Relaxed point defects in Sr2FeTiO6 (R-3m)

Each is one defect in a periodic cell, named by the atoms that it adds and removes. Nearby atoms may have rearranged, and its site needn't be the most stable one. Unless it was free, the lattice is the bulk crystal's, which may come from another functional.

One O vacancy (Fe8O47Sr16Ti8, net moment 34 μB), relaxed in r2SCAN+U:
79
Lattice="-5.4893 -3.1693 8.9546 0 6.3385 8.9546 0 0 -26.8637" pbc="T T T"
Ti -0.026 0.023 -23.533
O -1.369 0.727 -22.412
O -0.009 4.746 -20.086
Fe -2.745 -1.512 -19.089
Fe -0.008 3.168 -19.044
O -0.01 1.593 -17.966
O -4.059 -0.944 -17.885
O -1.365 3.908 -17.924
O -1.377 0.82 -15.686
Sr -0.008 3.168 -15.725
O -1.343 5.536 -15.71
Sr -2.744 -1.528 -15.632
O -2.746 3.19 -15.631
Ti -2.745 1.589 -14.597
O -2.744 -0.022 -13.436
O -4.122 2.361 -13.393
O -1.372 2.365 -13.391
O -4.114 -0.757 -11.162
O -1.369 -0.761 -11.166
Sr -2.745 1.529 -11.215
O -4.061 3.875 -11.065
O -1.42 3.881 -11.065
Sr -2.744 -1.579 -8.976
O -4.044 0.933 -8.91
O -1.449 0.929 -8.913
O -1.434 5.398 -8.929
Fe -2.745 1.533 -7.747
O -4.113 -2.302 -6.757
O -4.054 2.522 -6.837
O -1.43 2.516 -6.839
O -2.747 0.061 -6.56
O -5.467 1.542 -4.496
O -0.018 1.543 -4.495
O -4.126 -0.855 -4.399
Sr -2.745 1.589 -4.435
O -4.119 3.942 -4.439
O -1.377 3.937 -4.442
Ti -5.477 -0.029 -3.37
Ti -2.746 4.746 -3.353
O -5.483 -1.593 -2.176
O -4.102 0.83 -2.222
O -1.38 0.836 -2.219
Sr -5.477 3.172 -2.216
O -2.747 3.177 -2.185
Sr -0.012 3.173 -2.216
Fe -2.745 1.591 -1.12
Sr -5.4 -0.008 -0.012
O -2.743 0.009 -0.04
Sr -0.087 -0.008 -0.012
O -4.093 2.349 -0.007
O -1.403 2.354 -0.004
Fe -5.489 3.167 1.119
Fe -0.001 3.167 1.118
O -4.139 -0.796 2.204
Sr -2.745 1.585 2.192
O -1.371 4.042 2.202
O -5.462 1.625 2.281
O -0.031 1.625 2.282
Ti -5.465 0.023 3.331
Ti -2.746 4.724 3.322
O -2.743 3.11 4.381
O -4.128 0.735 4.456
Sr -5.485 3.166 4.479
Sr -0.005 3.166 4.477
O -1.369 5.49 4.559
Ti -2.744 1.61 5.597
Ti -0.015 6.308 5.586
O -4.107 2.381 6.646
O -1.374 2.374 6.641
O -2.747 0.013 6.688
Sr -2.746 4.743 6.745
Fe -5.481 3.169 7.821
O -5.477 1.595 8.898
Sr -2.744 1.593 8.937
O -4.128 3.915 8.945
Fe -2.744 4.74 10.069
Sr -5.481 3.169 11.14
O -4.108 0.817 11.175
Sr -2.746 4.749 13.411
